Relaxed point defects in Zr4GaSb (P-6m2)

Each is one defect in a periodic cell, named by the atoms that it adds and removes. Nearby atoms may have rearranged, and its site needn't be the most stable one. Unless it was free, the lattice is the bulk crystal's, which may come from another functional.

One interstitial O atom (Ga8OSb8Zr32), relaxed in r2SCAN with the lattice free:
49
Lattice="5.0776 8.6355 -0.0003 4.9398 -8.5561 0 -0.0003 -0.0001 -11.762" pbc="T T T"
Ga 4.593 -5.91 -11.736
O 6.446 -4.84 -11.736
Zr 5.05 -3.01 -11.736
Ga 2.538 -1.392 -11.736
Ga 7.491 -1.425 -11.736
Zr 7.335 1.377 -11.736
Zr 2.393 1.592 -11.736
Ga 4.986 2.914 -11.736
Zr 5.097 5.789 -11.736
Zr 4.938 -8.525 -10.292
Zr 2.5 -4.303 -10.292
Zr 4.954 0.003 -10.301
Zr 2.714 4.413 -10.14
Sb 5.004 -2.851 -8.799
Zr 2.498 -1.415 -8.789
Zr 7.493 -1.376 -8.78
Sb 2.507 1.473 -8.799
Sb 7.51 1.478 -8.787
Zr 5.03 2.89 -8.78
Sb 5.091 5.786 -8.781
Zr 4.922 -5.72 -8.715
Zr 2.471 -4.281 -7.303
Zr 0.003 -0.005 -7.303
Zr 5.008 0.034 -7.308
Zr 2.564 4.327 -7.235
Ga 4.955 -5.701 -5.855
Zr 4.954 -2.83 -5.855
Ga 2.487 -1.422 -5.855
Ga 7.488 -1.383 -5.855
Zr 2.501 1.419 -5.855
Zr 7.518 1.483 -5.855
Ga 5.021 2.89 -5.855
Zr 5.057 5.766 -5.855
Zr 2.564 4.327 -4.474
Zr 2.471 -4.281 -4.406
Zr 0.003 -0.005 -4.406
Zr 5.008 0.034 -4.401
Zr 4.922 -5.72 -2.994
Sb 5.004 -2.851 -2.91
Zr 2.498 -1.415 -2.921
Zr 7.493 -1.376 -2.93
Sb 2.508 1.473 -2.91
Sb 7.51 1.478 -2.922
Zr 5.03 2.89 -2.93
Sb 5.091 5.786 -2.929
Zr 2.714 4.413 -1.569
Zr 4.938 -8.525 -1.417
Zr 2.501 -4.303 -1.417
Zr 4.955 0.003 -1.409
